Relaxed structures from a DFT study of an adatom of Ti on free-standing monolayer 2H-WTe2

They can include metastable forms and reference structures, such as a clean host or a free molecule. Learned potentials proposed many of the starting structures, and made any amorphous part.

A slab (Te72TiW36), relaxed in rev-vdW-DF2:
109
Lattice="21.2486 0 0 -10.6243 18.4018 0 0 0 20" pbc="T T F"
Te 10.625 14.335 6.889
Te -7.049 14.306 7.087
Te 7.05 14.307 7.086
Te 0 2.032 7.155
Te 3.546 2.033 7.189
Te 7.087 2.048 7.196
Te 14.162 2.048 7.196
Te 17.702 2.033 7.188
Te 10.624 2.052 7.189
Te -1.773 5.095 7.196
Te 1.773 5.095 7.195
Te 5.319 5.112 7.185
Te 8.856 5.121 7.193
Te 12.393 5.121 7.193
Te 15.93 5.112 7.185
Te -3.54 8.17 7.186
Te 0 8.166 7.18
Te 3.54 8.17 7.185
Te 7.087 8.188 7.167
Te 10.624 8.193 7.16
Te 14.162 8.189 7.167
Te -5.311 11.238 7.153
Te -1.767 11.238 7.179
Te 1.768 11.238 7.179
Te 5.312 11.238 7.154
Te 8.901 11.289 7.168
Te 12.347 11.291 7.172
Te -3.535 14.311 7.184
Te 0 14.311 7.185
Te 3.535 14.312 7.184
Te -8.853 17.358 7.159
Te -5.302 17.382 7.159
Te -1.766 17.382 7.191
Te 1.766 17.382 7.191
Te 5.302 17.381 7.16
Te 8.853 17.356 7.161
W -7.087 12.311 8.943
W 7.09 12.31 8.942
W 10.618 12.548 8.929
W 8.927 15.171 8.852
W 12.321 15.177 8.853
W 0.002 -0.001 8.964
W 10.624 0.011 9.008
W 1.753 3.03 8.999
W 19.495 3.03 8.999
W 5.311 3.071 9.005
W 8.86 3.072 9.009
W 12.389 3.072 9.009
W 15.939 3.071 9.005
W 0 6.128 9.002
W 3.55 6.124 9.002
W 17.699 6.124 9.002
W 7.082 6.152 9
W 10.624 6.164 8.997
W 14.167 6.153 9
W -1.765 9.194 8.997
W 1.766 9.194 8.997
W 5.322 9.208 8.985
W 8.864 9.23 8.966
W 12.384 9.229 8.966
W 15.927 9.209 8.985
W -3.552 12.255 8.984
W 0 12.265 8.997
W 3.551 12.256 8.984
W -5.352 15.337 8.965
W -1.768 15.334 9.002
W 1.768 15.334 9.002
W 5.353 15.336 8.965
W -7.064 18.367 8.979
W -3.548 18.392 9
W 3.548 18.391 9.001
W 7.063 18.368 8.979
Te 8.919 11.365 10.742
Te 12.327 11.367 10.738
Te 0 2.005 10.827
Te 3.539 2.014 10.803
Te 7.082 2.042 10.816
Te 14.167 2.042 10.815
Te 17.71 2.015 10.804
Te 10.624 2.052 10.83
Te -1.773 5.091 10.808
Te 1.773 5.091 10.808
Te 5.321 5.118 10.821
Te 8.858 5.133 10.813
Te 12.391 5.134 10.813
Te 15.928 5.118 10.821
Te -3.551 8.183 10.805
Te 0 8.173 10.818
Te 3.552 8.183 10.805
Te 7.105 8.219 10.802
Te 10.624 8.232 10.801
Te 14.144 8.219 10.803
Te -1.78 11.244 10.807
Te 1.781 11.244 10.807
Te -5.35 11.262 10.788
Te 5.351 11.263 10.786
Te -7.178 14.304 10.777
Te -3.578 14.308 10.788
Te 0 14.306 10.818
Te 3.578 14.308 10.789
Te 7.179 14.302 10.778
Te -8.873 17.305 10.767
Te 8.873 17.304 10.765
Te -5.314 17.353 10.811
Te -1.772 17.377 10.818
Te 1.772 17.377 10.818
Te 5.314 17.353 10.811
Ti 10.623 15.068 10.904
Te 10.635 13.894 13.111

A slab (Te162TiW81), relaxed in r2SCAN+rVV10:
244
Lattice="31.8425 0 0 -15.9212 27.5764 0 0 0 20" pbc="T T F"
Te -14.157 26.581 7.34
Te 14.157 26.581 7.34
Te 0 2.045 7.363
Te 3.545 2.037 7.377
Te 7.078 2.039 7.368
Te 10.615 2.039 7.366
Te 14.152 2.039 7.37
Te 17.69 2.039 7.37
Te 21.228 2.039 7.366
Te 24.765 2.039 7.368
Te 28.297 2.037 7.378
Te -1.771 5.104 7.369
Te 1.771 5.104 7.369
Te 5.309 5.109 7.36
Te 8.846 5.106 7.367
Te 12.384 5.106 7.366
Te 15.921 5.106 7.364
Te 19.459 5.106 7.366
Te 22.996 5.106 7.367
Te 26.533 5.109 7.36
Te -3.539 8.171 7.369
Te 0 8.17 7.364
Te 3.539 8.171 7.369
Te 7.078 8.173 7.366
Te 10.615 8.173 7.364
Te 14.153 8.174 7.368
Te 17.69 8.174 7.368
Te 21.227 8.173 7.364
Te 24.765 8.173 7.366
Te -5.308 11.238 7.368
Te -1.769 11.236 7.371
Te 1.769 11.236 7.371
Te 5.308 11.238 7.368
Te 8.846 11.24 7.374
Te 12.384 11.24 7.372
Te 15.921 11.241 7.368
Te 19.459 11.24 7.372
Te 22.996 11.24 7.374
Te -7.078 14.304 7.378
Te -3.54 14.302 7.378
Te 0 14.301 7.373
Te 3.54 14.302 7.378
Te 7.078 14.304 7.378
Te 10.618 14.307 7.377
Te 14.154 14.312 7.395
Te 17.688 14.312 7.395
Te 21.225 14.307 7.378
Te -8.855 17.372 7.407
Te -5.311 17.365 7.38
Te -1.77 17.365 7.38
Te 1.77 17.365 7.38
Te 5.311 17.365 7.38
Te 8.855 17.371 7.407
Te 12.39 17.384 7.4
Te 15.921 17.375 7.384
Te 19.453 17.384 7.4
Te -10.631 20.425 7.394
Te -7.083 20.427 7.389
Te -3.542 20.427 7.386
Te 0 20.427 7.378
Te 3.542 20.427 7.386
Te 7.083 20.427 7.389
Te 10.631 20.425 7.394
Te -12.372 23.451 7.368
Te -8.856 23.482 7.403
Te -5.314 23.488 7.38
Te -1.771 23.49 7.381
Te 1.772 23.49 7.381
Te 5.314 23.489 7.38
Te 8.856 23.482 7.402
Te 12.372 23.451 7.368
Te 15.921 23.469 7.363
Te -10.62 26.546 7.367
Te -7.08 26.548 7.378
Te 7.08 26.548 7.378
Te 10.62 26.546 7.367
Te -3.54 26.55 7.378
Te 0 26.552 7.373
Te 3.541 26.55 7.378
Te 14.242 20.496 7.583
Te 17.6 20.497 7.583
W 14.18 24.535 9.106
W 17.662 24.535 9.106
W 0 0.019 9.167
W 7.067 -0.001 9.17
W 10.611 0.003 9.171
W 14.154 -0.001 9.171
W 17.689 -0.001 9.171
W 21.232 0.003 9.171
W 24.776 -0.001 9.17
W -1.762 3.057 9.168
W 1.762 3.057 9.168
W 5.316 3.075 9.165
W 8.847 3.061 9.165
W 12.381 3.063 9.166
W 15.921 3.066 9.166
W 19.462 3.063 9.166
W 22.995 3.062 9.165
W 26.526 3.075 9.165
W 0 6.129 9.165
W 3.544 6.124 9.164
W 7.073 6.128 9.163
W 10.616 6.131 9.163
W 14.154 6.127 9.164
W 17.688 6.127 9.164
W 21.227 6.131 9.163
W 24.769 6.128 9.163
W 28.299 6.124 9.164
W -5.309 9.194 9.166
W -1.766 9.189 9.166
W 1.766 9.189 9.166
W 5.309 9.194 9.166
W 8.848 9.19 9.165
W 12.38 9.192 9.166
W 15.921 9.198 9.166
W 19.462 9.192 9.166
W 22.995 9.19 9.166
W -7.072 12.257 9.172
W -3.54 12.253 9.17
W 0 12.257 9.17
W 3.54 12.253 9.17
W 7.072 12.257 9.172
W 10.616 12.261 9.173
W 14.155 12.25 9.174
W 17.688 12.25 9.174
W 21.226 12.261 9.173
W -5.309 15.323 9.178
W -1.766 15.319 9.175
W 1.766 15.319 9.175
W 5.309 15.323 9.178
W 8.848 15.31 9.184
W 12.371 15.328 9.188
W 15.921 15.344 9.193
W 19.472 15.328 9.188
W 22.995 15.31 9.184
W 14.168 18.32 9.223
W 17.675 18.32 9.223
W -10.625 18.402 9.208
W -7.066 18.388 9.189
W -3.541 18.38 9.18
W 0 18.386 9.178
W 3.541 18.38 9.18
W 7.066 18.388 9.189
W 10.625 18.402 9.208
W -8.855 21.427 9.194
W -1.766 21.447 9.179
W 1.766 21.447 9.179
W 8.856 21.428 9.194
W -12.333 21.462 9.237
W -5.311 21.452 9.184
W 5.311 21.452 9.184
W 12.333 21.461 9.237
W -10.647 24.523 9.177
W -7.076 24.512 9.184
W -3.544 24.509 9.178
W 0 24.514 9.176
W 3.545 24.509 9.178
W 7.076 24.512 9.184
W 10.647 24.524 9.177
W -12.379 27.561 9.166
W 12.379 27.561 9.166
W 15.921 21.702 9.457
Te 3.548 2.047 10.955
Te 7.079 2.045 10.965
Te 10.615 2.046 10.968
Te 14.152 2.045 10.965
Te 17.691 2.045 10.965
Te 21.228 2.046 10.968
Te 24.764 2.045 10.965
Te 28.294 2.047 10.955
Te 0 2.053 10.978
Te -1.771 5.107 10.961
Te 1.771 5.107 10.961
Te 5.311 5.112 10.968
Te 8.846 5.108 10.96
Te 12.384 5.108 10.962
Te 15.921 5.108 10.965
Te 19.459 5.108 10.962
Te 22.996 5.108 10.96
Te 26.532 5.112 10.968
Te -3.539 8.17 10.961
Te 0 8.168 10.966
Te 3.539 8.17 10.961
Te 7.078 8.171 10.963
Te 10.615 8.17 10.965
Te 14.152 8.171 10.962
Te 17.69 8.17 10.962
Te 21.228 8.17 10.966
Te 24.765 8.17 10.963
Te -5.307 11.231 10.97
Te -1.769 11.231 10.966
Te 1.769 11.231 10.966
Te 5.307 11.232 10.97
Te 8.845 11.232 10.965
Te 12.382 11.231 10.969
Te 15.921 11.231 10.974
Te 19.46 11.231 10.969
Te 22.998 11.232 10.965
Te -7.073 14.293 10.977
Te -3.537 14.295 10.971
Te 0 14.295 10.974
Te 3.537 14.295 10.971
Te 7.073 14.293 10.977
Te 10.612 14.29 10.984
Te 14.15 14.292 10.974
Te 17.693 14.293 10.974
Te 21.23 14.29 10.984
Te 12.368 17.344 11.013
Te 15.921 17.34 11.045
Te 19.475 17.345 11.013
Te -8.839 17.357 10.981
Te -5.302 17.359 10.985
Te -1.768 17.36 10.975
Te 1.768 17.36 10.975
Te 5.302 17.359 10.985
Te 8.839 17.357 10.981
Te -10.588 20.425 11.034
Te -7.07 20.428 10.989
Te -3.537 20.426 10.976
Te 0 20.426 10.98
Te 3.537 20.426 10.976
Te 7.07 20.428 10.989
Te 10.588 20.425 11.034
Te 14.086 20.381 11.024
Te 17.757 20.381 11.024
Te -12.458 23.523 10.981
Te -8.869 23.495 10.971
Te -5.311 23.493 10.984
Te -1.77 23.492 10.975
Te 1.77 23.492 10.975
Te 5.311 23.493 10.984
Te 8.869 23.495 10.971
Te 12.458 23.523 10.981
Ti 15.921 24.469 11.037
Te -14.15 26.602 11.006
Te -10.61 26.555 10.978
Te -7.08 26.56 10.971
Te -3.54 26.558 10.97
Te 0 26.557 10.973
Te 3.54 26.558 10.97
Te 7.08 26.56 10.971
Te 10.61 26.555 10.978
Te 14.15 26.602 11.007
Te 15.92 22.561 12.66
